Relaxed surfaces of YIr2Si2 (I4/mmm)

Miller indices refer to the conventional cell with roughly a = 4.1 Å, c = 9.9 Å. A slab's termination, or an adsorbate's site, needn't be the most stable one. Unless it was free, the lattice is the bulk crystal's, which may come from another functional.

A (001) slab with N added as an adsorbate (Ir8NSi8Y4), relaxed in RPBE with the first 12 atoms held:
21
Lattice="4.0986 4.0986 0 -4.0986 4.0986 0 0 0 24.1201" pbc="T T F"
Si -2.049 2.049 6.517
Si 2.049 2.049 6.517
Ir 0 2.049 7.743
Ir -2.049 4.099 7.743
Ir 2.049 4.099 7.743
Ir 0 6.148 7.743
Si 0 0 8.977
Si 0 4.099 8.977
Y -2.049 2.049 10.199
Y 2.049 2.049 10.199
Si 0 0 11.421
Si 0 4.099 11.421
Ir -0.06 2.049 12.623
Ir -2.058 4.079 12.717
Ir 2.04 4.118 12.717
Ir 0.003 6.148 12.762
Si -2.04 6.148 13.97
Si 2.022 6.148 14.156
Y 0.151 0.212 15.071
Y 0.151 3.887 15.071
N 1.406 2.049 15.606

A (001) slab with N added as an adsorbate (Ir8NSi8Y4), relaxed in RPBE with the first 12 atoms held:
21
Lattice="4.0986 4.0986 0 -4.0986 4.0986 0 0 0 24.1201" pbc="T T F"
Si -2.049 2.049 6.517
Si 2.049 2.049 6.517
Ir 0 2.049 7.743
Ir -2.049 4.099 7.743
Ir 2.049 4.099 7.743
Ir 0 6.148 7.743
Si 0 0 8.977
Si 0 4.099 8.977
Y -2.049 2.049 10.199
Y 2.049 2.049 10.199
Si 0 0 11.421
Si 0 4.099 11.421
Ir -0.015 2.052 12.742
Ir -2.047 4.084 12.742
Ir 2.055 4.138 12.666
Ir 0.04 6.154 12.666
Si 2.039 2.039 13.972
Si -2.038 2.061 14.161
Y 0.038 4.137 15.015
Y 3.901 3.901 15.108
N 2.36 2.36 15.646

A (001) slab with N added as an adsorbate (Ir8NSi8Y4), relaxed in RPBE with the first 12 atoms held:
21
Lattice="4.0986 4.0986 0 -4.0986 4.0986 0 0 0 24.1201" pbc="T T F"
Si -2.049 2.049 6.517
Si 2.049 2.049 6.517
Ir 0 2.049 7.743
Ir -2.049 4.099 7.743
Ir 2.049 4.099 7.743
Ir 0 6.148 7.743
Si 0 0 8.977
Si 0 4.099 8.977
Y -2.049 2.049 10.199
Y 2.049 2.049 10.199
Si 0 0 11.421
Si 0 4.099 11.421
Ir -0.031 2.049 12.698
Ir -2.049 4.067 12.698
Ir 2.049 4.13 12.698
Ir 0.031 6.148 12.698
Si 2.049 2.049 13.963
Si -2.049 2.049 14.167
Y 0 0 15.051
Y 0 4.099 15.051
N 2.049 2.049 15.677
